Relaxed surfaces of Fe2B2Pt (Cmmm)

Miller indices refer to the conventional cell with roughly a = 2.9 Å, b = 10.8 Å, c = 2.9 Å. A slab's termination, or an adsorbate's site, needn't be the most stable one. Unless it was free, the lattice is the bulk crystal's, which may come from another functional.

A (111) slab (24 B, 24 Fe and 12 Pt atoms), relaxed in r2SCAN:
60
Lattice="4.2841 0 0 -2.2577 11.0285 0 0 0 25.5717" pbc="T T F"
B 3.262 2.985 7.146
B -0.009 8.499 7.146
Fe 1.098 3.519 7.318
Fe 2.112 9.034 7.318
Pt -1.013 5.073 7.584
Pt 0 10.587 7.584
B 2.242 1.739 7.688
B -1.029 7.253 7.688
Fe 0.073 1.224 7.813
Fe 1.087 6.738 7.813
B 1.262 2.457 9.15
B 2.275 7.971 9.15
Fe 3.372 3.034 9.321
Fe 0.101 8.548 9.321
Pt 1.226 4.68 9.659
Pt -2.045 10.195 9.659
Fe 2.377 0.786 9.911
Fe -0.894 6.3 9.911
B 0.242 1.347 10.056
B 1.255 6.861 10.056
B 3.505 2.083 11.293
B 0.234 7.597 11.293
Fe 1.367 2.648 11.406
Fe 2.381 8.162 11.406
Pt -0.782 4.272 11.741
Pt 0.231 9.786 11.741
Fe 0.351 0.381 12.055
Fe 1.364 5.895 12.055
B 2.491 0.929 12.164
B -0.78 6.443 12.164
B 1.474 1.682 13.408
B 2.487 7.196 13.408
Fe 3.613 2.23 13.517
Fe 0.343 7.744 13.517
Pt 1.476 3.853 13.831
Pt -1.795 9.367 13.831
Fe -0.674 5.477 14.166
Fe 0.34 10.991 14.166
B 0.46 0.528 14.278
B 1.473 6.042 14.278
B 3.723 1.263 15.516
B 0.452 6.778 15.516
Fe 1.588 1.825 15.661
Fe 2.601 7.339 15.661
Pt -0.532 3.444 15.913
Pt 0.481 8.959 15.913
Fe 1.606 5.09 16.25
Fe -1.665 10.605 16.25
B 2.703 0.154 16.422
B -0.568 5.668 16.422
Fe 3.891 1.386 17.759
Fe 0.62 6.901 17.759
B 1.722 0.871 17.884
B 2.736 6.386 17.884
Pt 1.707 3.052 17.988
Pt -1.564 8.566 17.988
Fe -0.405 4.605 18.254
Fe 0.609 10.12 18.254
B 1.716 5.14 18.426
B -1.555 10.654 18.426

A (101) slab (24 B, 24 Fe and 12 Pt atoms), relaxed in r2SCAN:
60
Lattice="4.2841 0 0 0 10.8191 0 0 0 25.9841" pbc="T T F"
B 3.255 3.273 7.144
B 3.255 7.546 7.144
Fe 1.103 3.84 7.191
Pt 3.278 5.41 7.2
Fe 1.103 6.98 7.191
B 2.236 2.159 7.919
B 2.235 8.661 7.919
Fe 0.063 1.678 8.129
Fe 0.063 9.141 8.129
Pt 2.244 0 8.202
B 1.262 3.146 9.206
B 1.262 7.673 9.206
Fe 3.374 3.733 9.275
Pt 1.228 5.41 9.308
Fe 3.374 7.086 9.275
Pt 0.211 0 10.292
Fe 2.379 1.64 10.268
B 0.242 2.225 10.303
B 0.242 8.595 10.303
Fe 2.379 9.179 10.268
B 3.511 3.185 11.389
Fe 1.375 3.747 11.392
Pt 3.508 5.41 11.42
Fe 1.375 7.072 11.392
B 3.511 7.635 11.389
Pt 2.49 0 12.439
Fe 0.35 1.647 12.438
Fe 0.35 9.172 12.438
B 2.496 2.217 12.457
B 2.496 8.602 12.457
B 1.469 3.193 13.528
Fe 3.615 3.763 13.546
Pt 1.474 5.41 13.545
Fe 3.615 7.056 13.546
B 1.469 7.627 13.528
Pt 0.457 0 14.564
Fe 2.589 1.663 14.592
B 0.454 2.225 14.595
B 0.454 8.594 14.595
Fe 2.589 9.156 14.593
B 3.722 3.185 15.681
Fe 1.586 3.769 15.716
Pt 3.754 5.41 15.693
Fe 1.586 7.05 15.716
B 3.722 7.634 15.681
Pt 2.736 0 16.677
Fe 0.591 1.677 16.709
Fe 0.591 9.142 16.709
B 2.703 2.264 16.779
B 2.703 8.556 16.779
Pt 1.72 5.41 17.782
Fe 3.902 3.732 17.856
Fe 3.902 7.088 17.856
B 1.729 3.251 18.065
B 1.729 7.568 18.065
Pt 0.686 0 18.784
Fe 2.862 1.57 18.793
B 0.71 2.136 18.84
B 0.71 8.683 18.84
Fe 2.862 9.249 18.793

A (131) slab (24 B, 24 Fe and 12 Pt atoms), relaxed in r2SCAN:
60
Lattice="4.2841 0 0 -2.4889 12.5789 0 0 0 25.6807" pbc="T T F"
B 1.783 10.779 7.168
Fe -1.421 8.983 7.387
B 0.767 9.468 7.439
Fe -0.396 11.264 7.538
Pt 4.263 0.016 8.283
Pt -1.182 6.395 8.41
Fe 0.943 7.787 8.83
B -0.185 9.612 8.945
B 0.991 3.33 8.971
Fe 2.073 1.469 9.064
B -0.045 2.004 9.137
Fe 3.103 3.817 9.29
Fe 1.902 10.121 9.305
B -1.22 8.251 9.402
Pt 0.968 5.243 9.889
Pt -0.239 11.518 10.148
B 3.274 2.215 10.72
B 1.999 8.489 10.767
Fe 0.122 0.385 10.895
Fe -1.159 6.594 10.968
Fe 1.108 2.697 11.057
B 0.985 7.111 11.131
Fe -0.11 8.981 11.056
B 2.277 0.863 11.232
Pt 3.283 4.081 11.94
Pt 2.023 10.418 11.946
B 1.241 1.132 12.617
B -0.004 7.386 12.601
Fe 1.125 5.516 12.704
Fe -0.106 11.843 12.796
Fe 2.133 7.859 12.885
Fe 3.391 1.608 12.977
B -1.01 5.991 13.064
B -2.254 12.316 13.079
Pt 1.233 3.042 13.74
Pt 0.003 9.284 13.734
B 2.238 6.26 14.448
B 3.53 0.012 14.55
Fe 3.408 4.426 14.624
Fe 2.137 10.721 14.624
Fe 1.39 0.529 14.713
Fe 0.109 6.738 14.785
B 0.027 11.213 14.914
B 1.241 4.908 14.96
Pt 2.265 8.184 15.533
Pt 3.548 1.88 15.791
B -1.038 11.451 16.279
Fe 1.413 3.306 16.391
Fe 0.124 9.581 16.375
B 0.277 5.119 16.544
Fe 2.442 5.654 16.616
B 3.524 3.793 16.709
B 2.211 10.09 16.735
Fe 1.084 11.915 16.85
Pt 1.413 0.729 17.271
Pt 0.252 7.108 17.398
Fe 2.422 8.438 18.143
B 1.259 10.234 18.241
Fe -0.836 10.72 18.293
B 0.243 8.923 18.513
